Relaxed surfaces of Zr5Si4 (P41212)

Miller indices refer to the conventional cell with roughly a = 7.1 Å, c = 13.1 Å. A slab's termination, or an adsorbate's site, needn't be the most stable one. Unless it was free, the lattice is the bulk crystal's, which may come from another functional.

A (110) slab (32 Si and 40 Zr atoms), relaxed in r2SCAN:
72
Lattice="10.0981 0 0 0 13.0627 0 0 0 25.0981" pbc="T T F"
Zr 1.709 3.061 7.683
Si 3.213 7.662 8.048
Si 6.828 5.428 8.053
Zr 9.389 4.868 8.282
Zr 4.295 5.092 8.284
Zr 5.784 8.018 8.258
Zr 0.627 8.226 8.294
Si 1.771 5.704 8.733
Si 8.273 7.28 8.811
Si 9.662 2.223 9.061
Si 3.852 2.484 9.108
Si 6.237 10.597 9.106
Si 0.494 10.832 9.154
Zr 5.045 13.052 9.171
Zr 6.783 2.877 9.41
Zr 3.319 10.218 9.434
Zr 1.759 0.525 9.531
Zr 8.337 12.51 9.521
Zr 1.736 3.686 10.743
Zr 8.377 9.401 10.677
Si 8.852 4.076 10.785
Si 4.679 4.248 10.792
Zr 0.01 6.538 10.764
Si 5.404 8.826 10.777
Si 1.235 9.014 10.79
Zr 6.77 6.097 10.874
Zr 3.293 6.967 10.85
Si 6.781 0.797 11.276
Si 3.345 12.268 11.291
Zr 5.804 11.368 11.742
Zr 9.331 1.6 11.784
Zr 4.307 1.698 11.752
Zr 0.784 11.502 11.796
Si 1.766 1.023 12.287
Si 8.343 12.092 12.276
Zr 6.791 3.274 12.545
Zr 3.307 9.806 12.553
Si 1.755 5.561 12.822
Si 8.332 7.555 12.811
Zr 9.314 4.971 13.302
Zr 0.768 8.132 13.315
Zr 5.792 8.229 13.347
Zr 4.294 4.836 13.356
Si 6.754 5.737 13.807
Si 3.318 7.329 13.822
Zr 6.806 0.436 14.248
Zr 3.328 12.628 14.224
Zr 10.088 0.007 14.334
Si 4.694 2.295 14.322
Si 8.863 2.483 14.308
Si 1.246 10.607 14.313
Si 5.419 10.779 14.306
Zr 1.721 2.869 14.421
Zr 8.362 10.218 14.356
Zr 1.761 5.979 15.577
Zr 8.339 7.057 15.567
Zr 6.78 3.686 15.664
Zr 3.315 9.409 15.688
Si 9.604 4.301 15.945
Zr 5.053 6.52 15.927
Si 3.861 4.066 15.993
Si 0.436 8.754 16.037
Si 6.246 9.015 15.99
Si 1.825 0.748 16.287
Si 8.327 12.236 16.365
Zr 4.314 1.486 16.84
Zr 9.471 1.695 16.804
Zr 0.709 11.399 16.816
Zr 5.803 11.623 16.814
Si 6.885 1.13 17.05
Si 3.27 11.959 17.045
Zr 8.389 9.592 17.415

A (110) slab with F added as an adsorbate (1 F, 32 Si and 40 Zr atoms), relaxed in r2SCAN with the first 37 atoms held:
73
Lattice="10.0981 0 0 0 13.0627 0 0 0 25.0981" pbc="T T F"
Zr 1.709 3.061 6.433
Si 6.828 5.428 6.803
Si 3.213 7.662 6.798
Zr 9.389 4.868 7.032
Zr 4.295 5.092 7.034
Zr 5.784 8.018 7.008
Zr 0.627 8.226 7.044
Si 1.771 5.704 7.483
Si 8.273 7.28 7.561
Si 9.662 2.223 7.811
Si 3.852 2.484 7.858
Si 6.237 10.597 7.856
Si 0.494 10.832 7.904
Zr 5.045 13.052 7.921
Zr 6.783 2.877 8.16
Zr 3.319 10.218 8.184
Zr 1.759 0.525 8.281
Zr 8.337 12.51 8.271
Zr 8.377 9.401 9.427
Zr 1.736 3.686 9.493
Si 8.852 4.076 9.535
Si 4.679 4.248 9.542
Zr 0.01 6.538 9.514
Si 5.404 8.826 9.527
Si 1.235 9.014 9.54
Zr 6.77 6.097 9.624
Zr 3.293 6.967 9.6
Si 6.781 0.797 10.026
Si 3.345 12.268 10.041
Zr 9.331 1.6 10.534
Zr 4.307 1.698 10.502
Zr 5.804 11.368 10.492
Zr 0.784 11.502 10.546
Si 1.766 1.023 11.037
Si 8.343 12.092 11.026
Zr 6.791 3.274 11.295
Zr 3.307 9.806 11.303
Si 1.756 5.56 11.573
Si 8.329 7.55 11.559
Zr 4.295 4.835 12.107
Zr 9.314 4.969 12.05
Zr 0.766 8.138 12.059
Zr 5.792 8.23 12.099
Si 6.752 5.738 12.554
Si 3.316 7.325 12.567
Zr 6.81 0.442 12.993
Zr 3.329 12.627 12.979
Zr 10.095 0.014 13.077
Si 4.692 2.291 13.072
Si 8.864 2.484 13.056
Zr 8.369 10.218 13.097
Si 1.23 10.608 13.084
Si 5.42 10.773 13.056
Zr 1.72 2.862 13.177
Zr 1.767 5.97 14.329
Zr 8.338 7.045 14.324
Zr 6.778 3.686 14.41
Zr 3.317 9.397 14.431
Si 3.866 4.06 14.743
Si 9.6 4.306 14.694
Zr 5.066 6.517 14.683
Si 0.408 8.76 14.733
Si 6.249 9.005 14.743
Si 1.819 0.721 15.05
Si 8.328 12.268 15.053
Zr 9.474 1.699 15.549
Zr 4.306 1.479 15.592
Zr 5.82 11.616 15.56
Zr 0.698 11.36 15.704
Si 6.884 1.134 15.792
Si 3.275 11.942 15.77
Zr 8.402 9.655 16.224
F 9.882 10.536 17.481

A (110) slab with F added as an adsorbate (1 F, 32 Si and 40 Zr atoms), relaxed in r2SCAN with the first 37 atoms held:
73
Lattice="10.0981 0 0 0 13.0627 0 0 0 25.0981" pbc="T T F"
Zr 1.709 3.061 6.433
Si 6.828 5.428 6.803
Si 3.213 7.662 6.798
Zr 9.389 4.868 7.032
Zr 4.295 5.092 7.034
Zr 5.784 8.018 7.008
Zr 0.627 8.226 7.044
Si 1.771 5.704 7.483
Si 8.273 7.28 7.561
Si 9.662 2.223 7.811
Si 3.852 2.484 7.858
Si 6.237 10.597 7.856
Si 0.494 10.832 7.904
Zr 5.045 13.052 7.921
Zr 6.783 2.877 8.16
Zr 3.319 10.218 8.184
Zr 1.759 0.525 8.281
Zr 8.337 12.51 8.271
Zr 8.377 9.401 9.427
Zr 1.736 3.686 9.493
Si 8.852 4.076 9.535
Si 4.679 4.248 9.542
Zr 0.01 6.538 9.514
Si 5.404 8.826 9.527
Si 1.235 9.014 9.54
Zr 6.77 6.097 9.624
Zr 3.293 6.967 9.6
Si 6.781 0.797 10.026
Si 3.345 12.268 10.041
Zr 9.331 1.6 10.534
Zr 4.307 1.698 10.502
Zr 5.804 11.368 10.492
Zr 0.784 11.502 10.546
Si 1.766 1.023 11.037
Si 8.343 12.092 11.026
Zr 6.791 3.274 11.295
Zr 3.307 9.806 11.303
Si 1.75 5.545 11.579
Si 8.333 7.546 11.558
Zr 9.311 4.97 12.05
Zr 4.298 4.828 12.106
Zr 0.771 8.124 12.081
Zr 5.797 8.225 12.101
Si 3.317 7.318 12.471
Si 6.759 5.73 12.57
Zr 6.809 0.438 12.995
Zr 3.333 12.648 12.974
Zr 10.088 0.009 13.079
Si 4.698 2.289 13.078
Si 8.871 2.486 13.057
Zr 8.356 10.223 13.103
Si 1.254 10.611 13.063
Si 5.395 10.768 13.056
Zr 1.724 2.87 13.172
Zr 8.35 7.028 14.328
Zr 6.797 3.69 14.426
Zr 1.805 6.027 14.354
Zr 3.295 9.339 14.474
Zr 5.03 6.521 14.63
Si 3.89 4.012 14.711
Si 9.662 4.299 14.682
Si 0.353 8.816 14.738
Si 6.271 9.012 14.728
Si 1.825 0.748 15.034
Si 8.321 12.239 15.11
Zr 4.311 1.459 15.596
Zr 9.474 1.687 15.553
Zr 0.701 11.408 15.565
Zr 5.8 11.611 15.56
F 3.221 7.329 15.671
Si 6.883 1.129 15.797
Si 3.264 11.92 15.787
Zr 8.368 9.611 16.182

A (110) slab with F added as an adsorbate (1 F, 32 Si and 40 Zr atoms), relaxed in r2SCAN with the first 37 atoms held:
73
Lattice="10.0981 0 0 0 13.0627 0 0 0 25.0981" pbc="T T F"
Zr 1.709 3.061 6.433
Si 6.828 5.428 6.803
Si 3.213 7.662 6.798
Zr 9.389 4.868 7.032
Zr 4.295 5.092 7.034
Zr 5.784 8.018 7.008
Zr 0.627 8.226 7.044
Si 1.771 5.704 7.483
Si 8.273 7.28 7.561
Si 9.662 2.223 7.811
Si 3.852 2.484 7.858
Si 6.237 10.597 7.856
Si 0.494 10.832 7.904
Zr 5.045 13.052 7.921
Zr 6.783 2.877 8.16
Zr 3.319 10.218 8.184
Zr 1.759 0.525 8.281
Zr 8.337 12.51 8.271
Zr 8.377 9.401 9.427
Zr 1.736 3.686 9.493
Si 8.852 4.076 9.535
Si 4.679 4.248 9.542
Zr 0.01 6.538 9.514
Si 5.404 8.826 9.527
Si 1.235 9.014 9.54
Zr 6.77 6.097 9.624
Zr 3.293 6.967 9.6
Si 6.781 0.797 10.026
Si 3.345 12.268 10.041
Zr 9.331 1.6 10.534
Zr 4.307 1.698 10.502
Zr 5.804 11.368 10.492
Zr 0.784 11.502 10.546
Si 1.766 1.023 11.037
Si 8.343 12.092 11.026
Zr 6.791 3.274 11.295
Zr 3.307 9.806 11.303
Si 1.756 5.566 11.573
Si 8.33 7.556 11.562
Zr 4.296 4.838 12.102
Zr 9.315 4.971 12.052
Zr 0.765 8.136 12.072
Zr 5.794 8.234 12.096
Si 6.753 5.738 12.553
Si 3.318 7.329 12.572
Zr 6.809 0.44 13
Zr 3.326 12.625 12.976
Zr 10.092 0.01 13.08
Si 4.696 2.295 13.071
Si 8.866 2.483 13.058
Zr 8.356 10.23 13.059
Si 1.239 10.609 13.066
Si 5.426 10.786 13.06
Zr 1.724 2.868 13.171
Zr 1.762 5.978 14.33
Zr 8.342 7.038 14.321
Zr 6.781 3.683 14.41
Zr 3.318 9.407 14.427
Si 3.863 4.068 14.733
Si 9.606 4.297 14.689
Zr 5.06 6.519 14.679
Si 6.251 9.014 14.737
Si 0.411 8.751 14.802
Si 1.832 0.757 15.033
Si 8.342 12.234 15.127
Zr 4.322 1.492 15.593
Zr 9.481 1.695 15.559
Zr 0.732 11.412 15.565
Zr 5.805 11.627 15.572
Si 6.893 1.129 15.795
Si 3.278 11.966 15.788
Zr 8.362 9.563 16.302
F 8.407 9.247 18.214

A (110) slab with H added as an adsorbate (1 H, 32 Si and 40 Zr atoms), relaxed in r2SCAN with the first 37 atoms held:
73
Lattice="10.0981 0 0 0 13.0627 0 0 0 25.0981" pbc="T T F"
Zr 1.709 3.061 6.433
Si 6.828 5.428 6.803
Si 3.213 7.662 6.798
Zr 9.389 4.868 7.032
Zr 4.295 5.092 7.034
Zr 5.784 8.018 7.008
Zr 0.627 8.226 7.044
Si 1.771 5.704 7.483
Si 8.273 7.28 7.561
Si 9.662 2.223 7.811
Si 3.852 2.484 7.858
Si 6.237 10.597 7.856
Si 0.494 10.832 7.904
Zr 5.045 13.052 7.921
Zr 6.783 2.877 8.16
Zr 3.319 10.218 8.184
Zr 1.759 0.525 8.281
Zr 8.337 12.51 8.271
Zr 8.377 9.401 9.427
Zr 1.736 3.686 9.493
Si 8.852 4.076 9.535
Si 4.679 4.248 9.542
Zr 0.01 6.538 9.514
Si 5.404 8.826 9.527
Si 1.235 9.014 9.54
Zr 6.77 6.097 9.624
Zr 3.293 6.967 9.6
Si 6.781 0.797 10.026
Si 3.345 12.268 10.041
Zr 9.331 1.6 10.534
Zr 4.307 1.698 10.502
Zr 5.804 11.368 10.492
Zr 0.784 11.502 10.546
Si 1.766 1.023 11.037
Si 8.343 12.092 11.026
Zr 6.791 3.274 11.295
Zr 3.307 9.806 11.303
Si 1.756 5.567 11.575
Si 8.332 7.567 11.574
Zr 4.294 4.84 12.104
Zr 9.315 4.975 12.061
Zr 0.768 8.134 12.058
Zr 5.789 8.238 12.101
Si 6.76 5.747 12.469
Si 3.313 7.335 12.584
Zr 6.799 0.423 12.996
Zr 3.326 12.631 12.975
Zr 10.086 0.009 13.08
Si 4.71 2.305 13.075
Si 8.852 2.483 13.061
Zr 8.362 10.214 13.101
Si 1.237 10.605 13.061
Si 5.418 10.79 13.062
Zr 1.727 2.866 13.166
Zr 1.753 6.002 14.335
Zr 6.79 3.741 14.436
Zr 8.29 7.026 14.358
Zr 3.306 9.403 14.442
Zr 5.071 6.521 14.644
Si 3.862 4.068 14.733
Si 9.644 4.266 14.675
Si 6.24 9.03 14.741
Si 0.421 8.745 14.778
Si 1.821 0.754 15.033
Si 8.324 12.235 15.106
H 6.879 5.706 15.349
Zr 4.307 1.494 15.591
Zr 9.465 1.684 15.558
Zr 0.705 11.401 15.564
Zr 5.803 11.635 15.57
Si 6.877 1.157 15.794
Si 3.268 11.962 15.793
Zr 8.39 9.608 16.162

A (110) slab with H added as an adsorbate (1 H, 32 Si and 40 Zr atoms), relaxed in r2SCAN with the first 37 atoms held:
73
Lattice="10.0981 0 0 0 13.0627 0 0 0 25.0981" pbc="T T F"
Zr 1.709 3.061 6.433
Si 6.828 5.428 6.803
Si 3.213 7.662 6.798
Zr 9.389 4.868 7.032
Zr 4.295 5.092 7.034
Zr 5.784 8.018 7.008
Zr 0.627 8.226 7.044
Si 1.771 5.704 7.483
Si 8.273 7.28 7.561
Si 9.662 2.223 7.811
Si 3.852 2.484 7.858
Si 6.237 10.597 7.856
Si 0.494 10.832 7.904
Zr 5.045 13.052 7.921
Zr 6.783 2.877 8.16
Zr 3.319 10.218 8.184
Zr 1.759 0.525 8.281
Zr 8.337 12.51 8.271
Zr 8.377 9.401 9.427
Zr 1.736 3.686 9.493
Si 8.852 4.076 9.535
Si 4.679 4.248 9.542
Zr 0.01 6.538 9.514
Si 5.404 8.826 9.527
Si 1.235 9.014 9.54
Zr 6.77 6.097 9.624
Zr 3.293 6.967 9.6
Si 6.781 0.797 10.026
Si 3.345 12.268 10.041
Zr 9.331 1.6 10.534
Zr 4.307 1.698 10.502
Zr 5.804 11.368 10.492
Zr 0.784 11.502 10.546
Si 1.766 1.023 11.037
Si 8.343 12.092 11.026
Zr 6.791 3.274 11.295
Zr 3.307 9.806 11.303
Si 1.756 5.561 11.574
Si 8.331 7.552 11.558
Zr 9.314 4.97 12.05
Zr 4.295 4.836 12.105
Zr 0.768 8.136 12.062
Zr 5.794 8.232 12.098
Si 6.752 5.739 12.553
Si 3.318 7.327 12.567
Zr 6.809 0.442 12.993
Zr 3.33 12.631 12.974
Zr 10.09 0.012 13.079
Si 4.693 2.294 13.072
Si 8.865 2.484 13.055
Zr 8.368 10.222 13.109
Si 1.238 10.608 13.083
Si 5.421 10.776 13.057
Zr 1.721 2.864 13.173
Zr 1.765 5.976 14.33
Zr 8.341 7.045 14.314
Zr 6.78 3.687 14.41
Zr 3.317 9.402 14.43
Si 3.866 4.065 14.741
Si 9.603 4.303 14.692
Zr 5.069 6.52 14.683
Si 6.243 9.009 14.744
Si 0.42 8.748 14.761
Si 1.818 0.73 15.041
Si 8.327 12.264 15.085
Zr 4.306 1.485 15.592
Zr 9.474 1.701 15.554
Zr 5.809 11.626 15.558
Zr 0.7 11.361 15.674
Si 6.884 1.136 15.793
Si 3.271 11.954 15.768
Zr 8.413 9.636 16.213
H 9.856 10.564 17.281

A (110) slab with OH added as an adsorbate (1 H, 1 O, 32 Si and 40 Zr atoms), relaxed in r2SCAN with the first 37 atoms held:
74
Lattice="10.0981 0 0 0 13.0627 0 0 0 25.0981" pbc="T T F"
Zr 1.709 3.061 6.433
Si 6.828 5.428 6.803
Si 3.213 7.662 6.798
Zr 9.389 4.868 7.032
Zr 4.295 5.092 7.034
Zr 5.784 8.018 7.008
Zr 0.627 8.226 7.044
Si 1.771 5.704 7.483
Si 8.273 7.28 7.561
Si 9.662 2.223 7.811
Si 3.852 2.484 7.858
Si 6.237 10.597 7.856
Si 0.494 10.832 7.904
Zr 5.045 13.052 7.921
Zr 6.783 2.877 8.16
Zr 3.319 10.218 8.184
Zr 1.759 0.525 8.281
Zr 8.337 12.51 8.271
Zr 8.377 9.401 9.427
Zr 1.736 3.686 9.493
Si 8.852 4.076 9.535
Si 4.679 4.248 9.542
Zr 0.01 6.538 9.514
Si 5.404 8.826 9.527
Si 1.235 9.014 9.54
Zr 6.77 6.097 9.624
Zr 3.293 6.967 9.6
Si 6.781 0.797 10.026
Si 3.345 12.268 10.041
Zr 9.331 1.6 10.534
Zr 4.307 1.698 10.502
Zr 5.804 11.368 10.492
Zr 0.784 11.502 10.546
Si 1.766 1.023 11.037
Si 8.343 12.092 11.026
Zr 6.791 3.274 11.295
Zr 3.307 9.806 11.303
Si 1.752 5.547 11.58
Si 8.334 7.544 11.558
Zr 9.312 4.969 12.049
Zr 4.297 4.83 12.107
Zr 0.77 8.126 12.08
Zr 5.798 8.225 12.1
Si 3.319 7.321 12.481
Si 6.761 5.73 12.568
Zr 6.809 0.438 12.994
Zr 3.333 12.649 12.976
Zr 10.087 0.012 13.078
Si 4.698 2.289 13.077
Si 8.869 2.486 13.058
Zr 8.358 10.225 13.102
Si 1.249 10.613 13.061
Si 5.397 10.769 13.055
Zr 1.724 2.864 13.171
Zr 8.353 7.025 14.328
Zr 6.798 3.689 14.427
Zr 1.8 6.04 14.354
Zr 3.287 9.329 14.475
Zr 5.023 6.525 14.636
Si 3.894 4.004 14.706
Si 9.662 4.301 14.685
Si 0.341 8.82 14.733
Si 6.279 9.012 14.723
Si 1.823 0.748 15.036
Si 8.32 12.241 15.107
Zr 4.31 1.456 15.595
Zr 9.473 1.688 15.553
Zr 0.698 11.407 15.565
Zr 5.799 11.61 15.558
O 3.205 7.339 15.695
Si 6.882 1.13 15.797
Si 3.262 11.917 15.791
Zr 8.367 9.612 16.188
H 3.045 7.408 16.642

A (110) slab with OH added as an adsorbate (1 H, 1 O, 32 Si and 40 Zr atoms), relaxed in r2SCAN with the first 37 atoms held:
74
Lattice="10.0981 0 0 0 13.0627 0 0 0 25.0981" pbc="T T F"
Zr 1.709 3.061 6.433
Si 6.828 5.428 6.803
Si 3.213 7.662 6.798
Zr 9.389 4.868 7.032
Zr 4.295 5.092 7.034
Zr 5.784 8.018 7.008
Zr 0.627 8.226 7.044
Si 1.771 5.704 7.483
Si 8.273 7.28 7.561
Si 9.662 2.223 7.811
Si 3.852 2.484 7.858
Si 6.237 10.597 7.856
Si 0.494 10.832 7.904
Zr 5.045 13.052 7.921
Zr 6.783 2.877 8.16
Zr 3.319 10.218 8.184
Zr 1.759 0.525 8.281
Zr 8.337 12.51 8.271
Zr 8.377 9.401 9.427
Zr 1.736 3.686 9.493
Si 8.852 4.076 9.535
Si 4.679 4.248 9.542
Zr 0.01 6.538 9.514
Si 5.404 8.826 9.527
Si 1.235 9.014 9.54
Zr 6.77 6.097 9.624
Zr 3.293 6.967 9.6
Si 6.781 0.797 10.026
Si 3.345 12.268 10.041
Zr 9.331 1.6 10.534
Zr 4.307 1.698 10.502
Zr 5.804 11.368 10.492
Zr 0.784 11.502 10.546
Si 1.766 1.023 11.037
Si 8.343 12.092 11.026
Zr 6.791 3.274 11.295
Zr 3.307 9.806 11.303
Si 1.756 5.565 11.574
Si 8.332 7.545 11.557
Zr 4.294 4.832 12.105
Zr 9.317 4.968 12.053
Zr 0.764 8.135 12.079
Zr 5.794 8.234 12.086
Si 6.755 5.739 12.553
Si 3.32 7.326 12.568
Zr 6.809 0.444 12.99
Zr 3.325 12.632 12.972
Zr 10.097 0.016 13.067
Si 4.691 2.284 13.074
Si 8.862 2.485 13.057
Zr 8.354 10.23 13.1
Si 1.243 10.61 13.07
Si 5.43 10.791 13.077
Zr 1.723 2.873 13.165
Zr 1.759 5.982 14.334
Zr 8.349 7.041 14.317
Zr 6.778 3.683 14.408
Zr 3.322 9.4 14.432
Si 3.864 4.059 14.741
Si 9.597 4.306 14.698
Zr 5.056 6.518 14.675
Si 6.267 8.986 14.684
Si 0.411 8.755 14.825
Si 1.829 0.754 15.026
Si 8.351 12.267 15.056
Zr 4.31 1.484 15.601
Zr 9.474 1.691 15.551
Zr 0.729 11.406 15.571
Zr 5.848 11.533 15.709
Si 6.883 1.111 15.793
Si 3.294 11.955 15.774
Zr 8.283 9.719 16.254
O 6.803 10.664 17.498
H 7.035 11.331 18.154

A (110) slab with OH added as an adsorbate (1 H, 1 O, 32 Si and 40 Zr atoms), relaxed in r2SCAN with the first 37 atoms held:
74
Lattice="10.0981 0 0 0 13.0627 0 0 0 25.0981" pbc="T T F"
Zr 1.709 3.061 6.433
Si 6.828 5.428 6.803
Si 3.213 7.662 6.798
Zr 9.389 4.868 7.032
Zr 4.295 5.092 7.034
Zr 5.784 8.018 7.008
Zr 0.627 8.226 7.044
Si 1.771 5.704 7.483
Si 8.273 7.28 7.561
Si 9.662 2.223 7.811
Si 3.852 2.484 7.858
Si 6.237 10.597 7.856
Si 0.494 10.832 7.904
Zr 5.045 13.052 7.921
Zr 6.783 2.877 8.16
Zr 3.319 10.218 8.184
Zr 1.759 0.525 8.281
Zr 8.337 12.51 8.271
Zr 8.377 9.401 9.427
Zr 1.736 3.686 9.493
Si 8.852 4.076 9.535
Si 4.679 4.248 9.542
Zr 0.01 6.538 9.514
Si 5.404 8.826 9.527
Si 1.235 9.014 9.54
Zr 6.77 6.097 9.624
Zr 3.293 6.967 9.6
Si 6.781 0.797 10.026
Si 3.345 12.268 10.041
Zr 9.331 1.6 10.534
Zr 4.307 1.698 10.502
Zr 5.804 11.368 10.492
Zr 0.784 11.502 10.546
Si 1.766 1.023 11.037
Si 8.343 12.092 11.026
Zr 6.791 3.274 11.295
Zr 3.307 9.806 11.303
Si 1.756 5.566 11.573
Si 8.33 7.556 11.562
Zr 4.297 4.838 12.102
Zr 9.316 4.971 12.052
Zr 0.765 8.136 12.071
Zr 5.793 8.233 12.096
Si 6.754 5.739 12.553
Si 3.318 7.328 12.57
Zr 6.809 0.44 13
Zr 3.327 12.625 12.977
Zr 10.091 0.011 13.079
Si 4.697 2.295 13.07
Si 8.865 2.483 13.057
Zr 8.356 10.228 13.062
Si 1.238 10.609 13.068
Si 5.426 10.785 13.061
Zr 1.725 2.867 13.172
Zr 1.763 5.978 14.33
Zr 8.342 7.037 14.321
Zr 6.781 3.683 14.411
Zr 3.317 9.405 14.426
Si 3.863 4.069 14.736
Si 9.606 4.299 14.69
Zr 5.061 6.52 14.678
Si 6.247 9.016 14.738
Si 0.414 8.753 14.8
Si 1.831 0.755 15.034
Si 8.342 12.237 15.121
Zr 4.323 1.49 15.59
Zr 9.48 1.696 15.555
Zr 0.732 11.412 15.572
Zr 5.806 11.628 15.574
Si 6.894 1.132 15.798
Si 3.279 11.963 15.79
Zr 8.366 9.564 16.307
O 8.503 9.297 18.23
H 8.549 9.023 19.143
